Relaxed surfaces of Mn3Ni5 (P4/mmm)

Miller indices refer to the conventional cell with roughly a = 3.6 Å, c = 7.0 Å. A slab's termination, or an adsorbate's site, needn't be the most stable one. Unless it was free, the lattice is the bulk crystal's, which may come from another functional.

A (112) slab (15 Mn and 25 Ni atoms, net moment 26.5 μB), relaxed in RPBE:
40
Lattice="5.1296 0 0 0 8.8711 0 0 0 22.6553" pbc="T T F"
Mn 0 1.483 7.08
Mn 2.565 1.502 7.094
Mn 0 5.926 7.132
Ni 1.289 3.721 7.217
Ni 3.841 3.721 7.217
Ni 2.565 5.925 7.222
Ni 1.288 8.132 7.175
Ni 3.842 8.132 7.175
Ni 1.282 2.208 9.232
Ni 3.847 2.208 9.232
Ni 0 4.431 9.249
Mn 0 8.861 9.202
Mn 2.565 8.863 9.215
Mn 2.565 4.426 9.256
Ni 1.28 6.635 9.251
Ni 3.849 6.635 9.251
Ni 1.282 0.724 11.315
Ni 3.848 0.724 11.315
Mn 0 2.939 11.328
Ni 2.565 2.939 11.328
Ni 1.282 5.154 11.34
Ni 3.848 5.154 11.34
Mn 0 7.374 11.328
Mn 2.565 7.374 11.328
Ni 0 1.447 13.406
Mn 2.565 1.452 13.4
Ni 1.282 3.67 13.423
Ni 3.847 3.67 13.423
Mn 2.565 5.885 13.441
Ni 1.28 8.113 13.404
Ni 3.849 8.113 13.404
Mn 0 5.887 13.453
Ni 1.289 2.156 15.438
Ni 3.841 2.156 15.438
Ni 2.565 8.823 15.434
Ni 1.288 6.616 15.48
Ni 3.842 6.616 15.48
Mn 0 8.823 15.524
Mn 0 4.395 15.575
Mn 2.565 4.376 15.561

A (112) slab with H added as an adsorbate (1 H, 30 Mn and 50 Ni atoms, net moment 52.5 μB), relaxed in RPBE with the first 48 atoms held:
81
Lattice="5.1296 8.8711 0 -5.1296 8.8711 0 0 0 22.6553" pbc="T T F"
Mn 0 1.483 5.83
Mn -2.565 10.373 5.844
Mn 0 10.354 5.83
Mn 2.565 10.373 5.844
Mn 0 5.926 5.882
Ni -3.842 8.132 5.925
Ni -1.288 8.132 5.925
Ni 1.288 8.132 5.925
Ni 3.842 8.132 5.925
Mn 0 14.797 5.882
Ni -1.289 3.721 5.967
Ni 1.289 3.721 5.967
Ni -2.565 5.925 5.972
Ni 2.565 5.925 5.972
Ni -1.289 12.592 5.967
Ni 1.289 12.592 5.967
Ni 0 4.431 7.999
Ni -1.28 6.635 8.001
Ni 1.28 6.635 8.001
Mn -2.565 8.863 7.965
Mn 0 8.861 7.952
Mn 2.565 8.863 7.965
Ni -3.847 11.079 7.982
Ni -1.282 11.079 7.982
Ni 1.282 11.079 7.982
Ni 3.847 11.079 7.982
Mn -2.565 13.297 8.006
Ni 0 13.302 7.999
Mn 2.565 13.297 8.006
Ni -1.28 15.506 8.001
Ni 1.28 15.506 8.001
Mn 0 17.733 7.952
Mn 0 2.939 10.078
Ni -1.282 5.154 10.09
Ni 1.282 5.154 10.09
Mn -2.565 7.374 10.078
Mn 0 7.374 10.078
Mn 2.565 7.374 10.078
Ni -3.848 9.595 10.065
Ni -1.282 9.595 10.065
Ni 1.282 9.595 10.065
Ni 3.848 9.595 10.065
Ni -2.565 11.81 10.078
Mn 0 11.81 10.078
Ni 2.565 11.81 10.078
Ni -1.282 14.025 10.09
Ni 1.282 14.025 10.09
Mn 0 16.245 10.078
Ni 3.85 8.112 12.148
Mn -2.564 10.322 12.149
Mn 2.565 10.323 12.145
Ni 0.001 1.452 12.15
Ni -1.283 3.662 12.187
Ni 1.283 3.672 12.172
Mn -2.563 5.886 12.191
Mn 0.001 5.89 12.205
Mn 2.566 5.888 12.19
Ni -3.853 8.117 12.161
Ni -1.278 8.113 12.152
Ni 1.29 8.121 12.166
Ni 0 10.319 12.154
Ni -1.283 12.543 12.172
Ni 1.284 12.543 12.173
Mn 0.002 14.76 12.204
Ni -1.287 6.62 14.23
Ni 1.293 6.618 14.228
Ni -2.567 8.825 14.183
Ni 2.563 8.832 14.211
Ni -3.829 11.033 14.18
Ni -1.29 11.031 14.186
Ni 1.279 11.037 14.181
Ni 3.827 11.03 14.211
Ni -1.281 15.478 14.224
Ni 1.288 15.496 14.228
Mn 0 4.392 14.325
Mn -0.003 8.826 14.27
Mn -2.564 13.251 14.314
Mn 0.001 13.269 14.327
Mn 2.564 13.254 14.309
Mn 0 17.699 14.272
H 3.639 9.671 15.2

A (112) slab with H added as an adsorbate (1 H, 30 Mn and 50 Ni atoms, net moment 53.2 μB), relaxed in RPBE with the first 48 atoms held:
81
Lattice="5.1296 8.8711 0 -5.1296 8.8711 0 0 0 22.6553" pbc="T T F"
Mn 0 1.483 5.83
Mn -2.565 10.373 5.844
Mn 0 10.354 5.83
Mn 2.565 10.373 5.844
Mn 0 5.926 5.882
Ni -3.842 8.132 5.925
Ni -1.288 8.132 5.925
Ni 1.288 8.132 5.925
Ni 3.842 8.132 5.925
Mn 0 14.797 5.882
Ni -1.289 3.721 5.967
Ni 1.289 3.721 5.967
Ni -2.565 5.925 5.972
Ni 2.565 5.925 5.972
Ni -1.289 12.592 5.967
Ni 1.289 12.592 5.967
Ni 0 4.431 7.999
Ni -1.28 6.635 8.001
Ni 1.28 6.635 8.001
Mn -2.565 8.863 7.965
Mn 0 8.861 7.952
Mn 2.565 8.863 7.965
Ni -3.847 11.079 7.982
Ni -1.282 11.079 7.982
Ni 1.282 11.079 7.982
Ni 3.847 11.079 7.982
Mn -2.565 13.297 8.006
Ni 0 13.302 7.999
Mn 2.565 13.297 8.006
Ni -1.28 15.506 8.001
Ni 1.28 15.506 8.001
Mn 0 17.733 7.952
Mn 0 2.939 10.078
Ni -1.282 5.154 10.09
Ni 1.282 5.154 10.09
Mn -2.565 7.374 10.078
Mn 0 7.374 10.078
Mn 2.565 7.374 10.078
Ni -3.848 9.595 10.065
Ni -1.282 9.595 10.065
Ni 1.282 9.595 10.065
Ni 3.848 9.595 10.065
Ni -2.565 11.81 10.078
Mn 0 11.81 10.078
Ni 2.565 11.81 10.078
Ni -1.282 14.025 10.09
Ni 1.282 14.025 10.09
Mn 0 16.245 10.078
Mn -2.563 10.324 12.149
Mn 2.564 10.323 12.15
Ni 0.001 1.447 12.154
Ni -1.277 3.677 12.183
Ni 1.281 3.674 12.172
Mn -2.568 5.886 12.19
Mn -0.003 5.89 12.189
Mn 2.564 5.887 12.184
Ni -3.85 8.115 12.156
Ni -1.281 8.115 12.154
Ni 1.278 8.097 12.176
Ni 3.849 8.114 12.156
Ni 0.001 10.317 12.155
Ni -1.288 12.549 12.186
Ni 1.283 12.542 12.173
Mn 0.001 14.759 12.202
Ni -1.303 6.622 14.214
Ni -2.565 8.83 14.186
Ni 2.571 8.83 14.188
Ni -3.839 11.024 14.182
Ni -1.29 11.03 14.19
Ni 1.29 11.03 14.185
Ni 3.846 11.029 14.189
Ni -1.272 15.493 14.22
Ni 1.289 15.488 14.23
Mn -0.012 4.397 14.312
Ni 1.296 6.619 14.258
Mn -0.001 8.833 14.273
Mn -2.554 13.244 14.299
Mn 2.561 13.247 14.313
Mn 0 13.264 14.326
Mn 0.002 17.698 14.277
H 1.312 5.351 15.311

A (112) slab with H added as an adsorbate (1 H, 30 Mn and 50 Ni atoms, net moment 52.8 μB), relaxed in RPBE with the first 48 atoms held:
81
Lattice="5.1296 8.8711 0 -5.1296 8.8711 0 0 0 22.6553" pbc="T T F"
Mn 0 1.483 5.83
Mn -2.565 10.373 5.844
Mn 0 10.354 5.83
Mn 2.565 10.373 5.844
Mn 0 5.926 5.882
Ni -3.842 8.132 5.925
Ni -1.288 8.132 5.925
Ni 1.288 8.132 5.925
Ni 3.842 8.132 5.925
Mn 0 14.797 5.882
Ni -1.289 3.721 5.967
Ni 1.289 3.721 5.967
Ni -2.565 5.925 5.972
Ni 2.565 5.925 5.972
Ni -1.289 12.592 5.967
Ni 1.289 12.592 5.967
Ni 0 4.431 7.999
Ni -1.28 6.635 8.001
Ni 1.28 6.635 8.001
Mn -2.565 8.863 7.965
Mn 0 8.861 7.952
Mn 2.565 8.863 7.965
Ni -3.847 11.079 7.982
Ni -1.282 11.079 7.982
Ni 1.282 11.079 7.982
Ni 3.847 11.079 7.982
Mn -2.565 13.297 8.006
Ni 0 13.302 7.999
Mn 2.565 13.297 8.006
Ni -1.28 15.506 8.001
Ni 1.28 15.506 8.001
Mn 0 17.733 7.952
Mn 0 2.939 10.078
Ni -1.282 5.154 10.09
Ni 1.282 5.154 10.09
Mn -2.565 7.374 10.078
Mn 0 7.374 10.078
Mn 2.565 7.374 10.078
Ni -3.848 9.595 10.065
Ni -1.282 9.595 10.065
Ni 1.282 9.595 10.065
Ni 3.848 9.595 10.065
Ni -2.565 11.81 10.078
Mn 0 11.81 10.078
Ni 2.565 11.81 10.078
Ni -1.282 14.025 10.09
Ni 1.282 14.025 10.09
Mn 0 16.245 10.078
Ni -3.847 8.109 12.14
Mn 2.565 10.322 12.15
Ni -0.001 1.446 12.157
Ni -1.284 3.673 12.172
Ni 1.281 3.67 12.174
Mn -2.57 5.888 12.194
Mn -0.004 5.893 12.206
Mn 2.566 5.887 12.191
Ni -1.287 8.118 12.16
Ni 1.278 8.114 12.153
Ni 3.852 8.113 12.157
Mn -2.566 10.322 12.15
Ni -0.001 10.318 12.154
Ni -1.283 12.542 12.173
Ni 1.282 12.54 12.172
Mn 0.006 14.758 12.211
Ni -1.277 6.607 14.231
Ni 1.289 6.619 14.227
Ni -2.569 8.825 14.226
Ni 2.57 8.826 14.18
Ni -3.838 11.04 14.185
Ni -1.295 11.02 14.179
Ni 1.287 11.029 14.187
Ni 3.839 11.024 14.183
Ni -1.299 15.482 14.227
Mn -0.003 4.395 14.326
Mn 0.001 8.825 14.267
Mn -2.565 13.246 14.308
Mn 2.562 13.248 14.303
Mn 0 13.27 14.324
Ni 1.287 15.491 14.272
Mn 0.005 17.695 14.271
H -3.638 8.018 15.226

A (112) slab with S added as an adsorbate (30 Mn, 50 Ni and 1 S atoms, net moment 53.6 μB), relaxed in RPBE with the first 48 atoms held:
81
Lattice="5.1296 8.8711 0 -5.1296 8.8711 0 0 0 22.6553" pbc="T T F"
Mn 0 1.483 5.83
Mn -2.565 10.373 5.844
Mn 0 10.354 5.83
Mn 2.565 10.373 5.844
Mn 0 5.926 5.882
Ni -3.842 8.132 5.925
Ni -1.288 8.132 5.925
Ni 1.288 8.132 5.925
Ni 3.842 8.132 5.925
Mn 0 14.797 5.882
Ni -1.289 3.721 5.967
Ni 1.289 3.721 5.967
Ni -2.565 5.925 5.972
Ni 2.565 5.925 5.972
Ni -1.289 12.592 5.967
Ni 1.289 12.592 5.967
Ni 0 4.431 7.999
Ni -1.28 6.635 8.001
Ni 1.28 6.635 8.001
Mn -2.565 8.863 7.965
Mn 0 8.861 7.952
Mn 2.565 8.863 7.965
Ni -3.847 11.079 7.982
Ni -1.282 11.079 7.982
Ni 1.282 11.079 7.982
Ni 3.847 11.079 7.982
Mn -2.565 13.297 8.006
Ni 0 13.302 7.999
Mn 2.565 13.297 8.006
Ni -1.28 15.506 8.001
Ni 1.28 15.506 8.001
Mn 0 17.733 7.952
Mn 0 2.939 10.078
Ni -1.282 5.154 10.09
Ni 1.282 5.154 10.09
Mn -2.565 7.374 10.078
Mn 0 7.374 10.078
Mn 2.565 7.374 10.078
Ni -3.848 9.595 10.065
Ni -1.282 9.595 10.065
Ni 1.282 9.595 10.065
Ni 3.848 9.595 10.065
Ni -2.565 11.81 10.078
Mn 0 11.81 10.078
Ni 2.565 11.81 10.078
Ni -1.282 14.025 10.09
Ni 1.282 14.025 10.09
Mn 0 16.245 10.078
Mn -2.566 10.322 12.147
Mn 2.564 10.323 12.145
Ni 0.002 1.445 12.152
Ni -1.277 3.676 12.176
Ni 1.279 3.672 12.174
Mn -2.566 5.887 12.189
Mn 0 5.882 12.198
Mn 2.563 5.879 12.192
Ni -3.849 8.114 12.152
Ni -1.279 8.114 12.153
Ni 1.276 8.094 12.174
Ni 3.848 8.114 12.153
Ni 0 10.316 12.155
Ni -1.289 12.545 12.175
Ni 1.283 12.544 12.171
Mn -0.001 14.76 12.199
Ni -1.312 6.624 14.208
Ni -2.567 8.826 14.18
Ni 2.577 8.842 14.179
Ni -3.839 11.019 14.178
Ni -1.284 11.022 14.186
Ni 1.289 11.032 14.182
Ni 3.844 11.027 14.176
Ni -1.269 15.499 14.217
Ni 1.287 15.487 14.224
Mn -0.033 4.385 14.339
Ni 1.295 6.657 14.275
Mn 0 8.836 14.275
Mn -2.533 13.23 14.324
Mn 2.562 13.243 14.307
Mn -0.005 13.259 14.313
Mn 0.003 17.698 14.273
S 1.308 5.234 15.97

A (112) slab with S added as an adsorbate (30 Mn, 50 Ni and 1 S atoms, net moment 51.9 μB), relaxed in RPBE with the first 48 atoms held:
81
Lattice="5.1296 8.8711 0 -5.1296 8.8711 0 0 0 22.6553" pbc="T T F"
Mn 0 1.483 5.83
Mn -2.565 10.373 5.844
Mn 0 10.354 5.83
Mn 2.565 10.373 5.844
Mn 0 5.926 5.882
Ni -3.842 8.132 5.925
Ni -1.288 8.132 5.925
Ni 1.288 8.132 5.925
Ni 3.842 8.132 5.925
Mn 0 14.797 5.882
Ni -1.289 3.721 5.967
Ni 1.289 3.721 5.967
Ni -2.565 5.925 5.972
Ni 2.565 5.925 5.972
Ni -1.289 12.592 5.967
Ni 1.289 12.592 5.967
Ni 0 4.431 7.999
Ni -1.28 6.635 8.001
Ni 1.28 6.635 8.001
Mn -2.565 8.863 7.965
Mn 0 8.861 7.952
Mn 2.565 8.863 7.965
Ni -3.847 11.079 7.982
Ni -1.282 11.079 7.982
Ni 1.282 11.079 7.982
Ni 3.847 11.079 7.982
Mn -2.565 13.297 8.006
Ni 0 13.302 7.999
Mn 2.565 13.297 8.006
Ni -1.28 15.506 8.001
Ni 1.28 15.506 8.001
Mn 0 17.733 7.952
Mn 0 2.939 10.078
Ni -1.282 5.154 10.09
Ni 1.282 5.154 10.09
Mn -2.565 7.374 10.078
Mn 0 7.374 10.078
Mn 2.565 7.374 10.078
Ni -3.848 9.595 10.065
Ni -1.282 9.595 10.065
Ni 1.282 9.595 10.065
Ni 3.848 9.595 10.065
Ni -2.565 11.81 10.078
Mn 0 11.81 10.078
Ni 2.565 11.81 10.078
Ni -1.282 14.025 10.09
Ni 1.282 14.025 10.09
Mn 0 16.245 10.078
Ni 3.852 8.114 12.149
Mn 2.566 10.325 12.148
Ni 0.003 1.448 12.154
Ni -1.281 3.672 12.167
Ni 1.283 3.67 12.172
Mn -2.562 5.891 12.188
Mn 0.002 5.889 12.202
Mn 2.566 5.886 12.187
Ni -3.839 8.125 12.162
Ni -1.276 8.117 12.158
Ni 1.277 8.119 12.158
Mn -2.56 10.325 12.153
Ni -0.003 10.323 12.158
Ni -1.284 12.53 12.179
Ni 1.284 12.542 12.169
Mn 0.002 14.761 12.202
Ni -1.275 6.596 14.221
Ni 1.297 6.624 14.217
Ni -2.601 8.798 14.241
Ni 2.571 8.821 14.175
Ni -3.86 11.042 14.188
Ni 1.315 11.031 14.177
Ni 3.844 11.031 14.182
Ni -1.285 11.081 14.248
Ni -1.288 15.492 14.224
Ni 1.288 15.476 14.219
Mn 0.004 4.399 14.324
Mn 0.03 8.814 14.29
Mn 2.567 13.25 14.304
Mn -2.564 13.265 14.301
Mn 0.006 13.267 14.313
Mn -0.01 17.688 14.262
S -1.401 9.62 15.856

A (112) slab with S added as an adsorbate (30 Mn, 50 Ni and 1 S atoms, net moment 52.2 μB), relaxed in RPBE with the first 48 atoms held:
81
Lattice="5.1296 8.8711 0 -5.1296 8.8711 0 0 0 22.6553" pbc="T T F"
Mn 0 1.483 5.83
Mn -2.565 10.373 5.844
Mn 0 10.354 5.83
Mn 2.565 10.373 5.844
Mn 0 5.926 5.882
Ni -3.842 8.132 5.925
Ni -1.288 8.132 5.925
Ni 1.288 8.132 5.925
Ni 3.842 8.132 5.925
Mn 0 14.797 5.882
Ni -1.289 3.721 5.967
Ni 1.289 3.721 5.967
Ni -2.565 5.925 5.972
Ni 2.565 5.925 5.972
Ni -1.289 12.592 5.967
Ni 1.289 12.592 5.967
Ni 0 4.431 7.999
Ni -1.28 6.635 8.001
Ni 1.28 6.635 8.001
Mn -2.565 8.863 7.965
Mn 0 8.861 7.952
Mn 2.565 8.863 7.965
Ni -3.847 11.079 7.982
Ni -1.282 11.079 7.982
Ni 1.282 11.079 7.982
Ni 3.847 11.079 7.982
Mn -2.565 13.297 8.006
Ni 0 13.302 7.999
Mn 2.565 13.297 8.006
Ni -1.28 15.506 8.001
Ni 1.28 15.506 8.001
Mn 0 17.733 7.952
Mn 0 2.939 10.078
Ni -1.282 5.154 10.09
Ni 1.282 5.154 10.09
Mn -2.565 7.374 10.078
Mn 0 7.374 10.078
Mn 2.565 7.374 10.078
Ni -3.848 9.595 10.065
Ni -1.282 9.595 10.065
Ni 1.282 9.595 10.065
Ni 3.848 9.595 10.065
Ni -2.565 11.81 10.078
Mn 0 11.81 10.078
Ni 2.565 11.81 10.078
Ni -1.282 14.025 10.09
Ni 1.282 14.025 10.09
Mn 0 16.245 10.078
Mn -2.565 10.324 12.149
Mn 2.565 10.321 12.141
Ni -0.003 1.444 12.154
Ni -1.281 3.677 12.171
Ni 1.284 3.673 12.173
Mn -2.565 5.887 12.19
Mn 0.003 5.893 12.202
Mn 2.565 5.879 12.193
Ni -3.847 8.115 12.152
Ni -1.282 8.115 12.152
Ni 1.273 8.095 12.173
Ni 3.856 8.095 12.173
Ni 0.003 10.316 12.154
Ni -1.284 12.544 12.173
Ni 1.281 12.548 12.171
Mn -0.003 14.764 12.202
Ni -1.293 6.622 14.214
Ni -2.565 8.832 14.185
Ni 2.565 8.886 14.172
Ni -3.837 11.025 14.186
Ni -1.292 11.025 14.186
Ni 1.286 11.044 14.179
Ni 3.843 11.044 14.179
Ni 1.293 15.493 14.214
Mn -0.002 4.394 14.316
Ni 1.287 6.662 14.302
Ni 3.842 6.662 14.302
Mn -0.008 8.838 14.272
Mn -2.565 13.185 14.298
Mn 0.002 13.265 14.316
Mn 2.565 13.251 14.312
Mn 0.008 17.709 14.272
S 2.565 5.866 15.911

A (112) slab (30 Mn and 50 Ni atoms, net moment 53.3 μB), relaxed in RPBE with the first 48 atoms held:
80
Lattice="5.1296 8.8711 0 -5.1296 8.8711 0 0 0 22.6553" pbc="T T F"
Mn 0 1.483 5.83
Mn -2.565 10.373 5.844
Mn 0 10.354 5.83
Mn 2.565 10.373 5.844
Mn 0 5.926 5.882
Ni -3.842 8.132 5.925
Ni -1.288 8.132 5.925
Ni 1.288 8.132 5.925
Ni 3.842 8.132 5.925
Mn 0 14.797 5.882
Ni -1.289 3.721 5.967
Ni 1.289 3.721 5.967
Ni -2.565 5.925 5.972
Ni 2.565 5.925 5.972
Ni -1.289 12.592 5.967
Ni 1.289 12.592 5.967
Ni 0 4.431 7.999
Ni -1.28 6.635 8.001
Ni 1.28 6.635 8.001
Mn -2.565 8.863 7.965
Mn 0 8.861 7.952
Mn 2.565 8.863 7.965
Ni -3.847 11.079 7.982
Ni -1.282 11.079 7.982
Ni 1.282 11.079 7.982
Ni 3.847 11.079 7.982
Mn -2.565 13.297 8.006
Ni 0 13.302 7.999
Mn 2.565 13.297 8.006
Ni -1.28 15.506 8.001
Ni 1.28 15.506 8.001
Mn 0 17.733 7.952
Mn 0 2.939 10.078
Ni -1.282 5.154 10.09
Ni 1.282 5.154 10.09
Mn -2.565 7.374 10.078
Mn 0 7.374 10.078
Mn 2.565 7.374 10.078
Ni -3.848 9.595 10.065
Ni -1.282 9.595 10.065
Ni 1.282 9.595 10.065
Ni 3.848 9.595 10.065
Ni -2.565 11.81 10.078
Mn 0 11.81 10.078
Ni 2.565 11.81 10.078
Ni -1.282 14.025 10.09
Ni 1.282 14.025 10.09
Mn 0 16.245 10.078
Mn -2.565 10.324 12.148
Mn 2.564 10.324 12.148
Ni 0 1.448 12.155
Ni -1.283 3.672 12.174
Ni 1.282 3.672 12.173
Mn -2.565 5.887 12.192
Mn 0 5.888 12.204
Mn 2.564 5.887 12.192
Ni -3.85 8.114 12.155
Ni -1.28 8.114 12.155
Ni 1.28 8.114 12.155
Ni 3.849 8.114 12.155
Ni -0.001 10.319 12.155
Ni -1.283 12.543 12.174
Ni 1.283 12.543 12.173
Mn -0.001 14.759 12.204
Ni -1.29 6.619 14.23
Ni 1.288 6.62 14.229
Ni -2.566 8.826 14.183
Ni 2.564 8.826 14.183
Ni -3.842 11.03 14.186
Ni -1.289 11.03 14.186
Ni 1.288 11.03 14.186
Ni 3.84 11.03 14.186
Ni -1.289 15.49 14.23
Ni 1.288 15.49 14.23
Mn -0.002 4.397 14.327
Mn -0.001 8.826 14.273
Mn -2.565 13.25 14.311
Mn 2.563 13.25 14.312
Mn -0.001 13.268 14.327
Mn -0.001 17.697 14.274
